Relaxed structures: Cs5AgSe3

One point defect at a time was put into Cs5AgSe3: Se vacancy; Cs vacancy (3-fold site); Ag-on-Cs antisite (3-fold site). The perfect cell has 27 atoms. Its lattice was held, and the atoms relaxed.

Cs5AgSe3 (P31m), relaxed in PBE (VASP):
{"group": "P31m", "cell": {"a": 9.633, "c": 5.351}, "sites": [["Ag", "1a", 0, 0, 0], ["Cs", "2b", "1/3", "2/3", 0], ["Cs", "3c", 0, 0.7338, 0.5001], ["Se", "3c", 0, 0.2773, 0.9999]]}

A neutral Se vacancy in Cs5AgSe3 (P31m), 27-atom cell, relaxed in PBE (VASP):
26
Lattice="4.8164 -8.3423 -5.3507 -9.6328 0 -5.3507 4.8164 8.3423 -5.3507" pbc="T T T"
Cs -2.452 -0.518 -13.267
Cs 1.675 1.865 -13.267
Se -1.18 2.044 -10.894
Ag 0.151 -0.262 -10.596
Cs -4.878 -2.813 -10.393
Se -1.354 -2.467 -10.397
Se 2.813 -0.061 -10.397
Cs 4.875 2.819 -10.393
Cs -2.511 -0.011 -8.022
Cs 1.265 2.169 -8.022
Cs -3.424 5.931 -8.03
Cs 1.368 -2.369 -7.895
Cs -4.96 2.741 -6.028
Cs 0.106 5.666 -6.028
Cs -4.647 -3.065 -5.91
Cs 4.978 2.492 -5.91
Ag 3.63 -6.287 -5.617
Se -1.355 2.347 -5.524
Ag 0.016 -0.027 -5.282
Se -1.281 -2.351 -5.108
Se 2.677 -0.066 -5.108
Se -6.256 -0.267 -4.773
Se 3.359 5.284 -4.773
Cs -3.029 0.159 -3.275
Cs 1.377 2.702 -3.275
Cs 0.741 -1.283 -1.764

A neutral Cs vacancy (3-fold site) in Cs5AgSe3 (P31m), 27-atom cell, spin-polarized, relaxed in PBE (VASP):
{"group": "R3", "cell": {"a": 16.685, "c": 16.052}, "sites": [["Ag", "9b", 0.0079, 0.6706, 0.3338], ["Cs", "3a", 0, 0, 0.3183], ["Cs", "3a", 0, 0, 0.6751], ["Cs", "9b", 0.0078, 0.3384, 0.9978], ["Cs", "9b", 0.0752, 0.8475, 0.8441], ["Cs", "9b", 0.079, 0.8455, 0.1549], ["Cs", "9b", 0.087, 0.8506, 0.502], ["Se", "9b", 0.1765, 0.7723, 0.6712], ["Se", "9b", 0.1785, 0.7516, 0.9995], ["Se", "9b", 0.1906, 0.7652, 0.3321]]}

A neutral Ag-on-Cs antisite (3-fold site) in Cs5AgSe3 (P31m), 27-atom cell, relaxed in PBE (VASP):
{"group": "R3", "cell": {"a": 16.685, "c": 16.052}, "sites": [["Ag", "3a", 0, 0, 0.0013], ["Ag", "9b", 0.0367, 0.6795, 0.666], ["Cs", "3a", 0, 0, 0.3252], ["Cs", "3a", 0, 0, 0.6612], ["Cs", "9b", 0.0032, 0.3213, 0.6699], ["Cs", "9b", 0.0774, 0.8499, 0.1666], ["Cs", "9b", 0.0792, 0.829, 0.4825], ["Cs", "9b", 0.0966, 0.8808, 0.8544], ["Se", "9b", 0.1593, 0.7288, 0.3335], ["Se", "9b", 0.1847, 0.7731, 0.0017], ["Se", "9b", 0.1926, 0.1071, 0.9962]]}
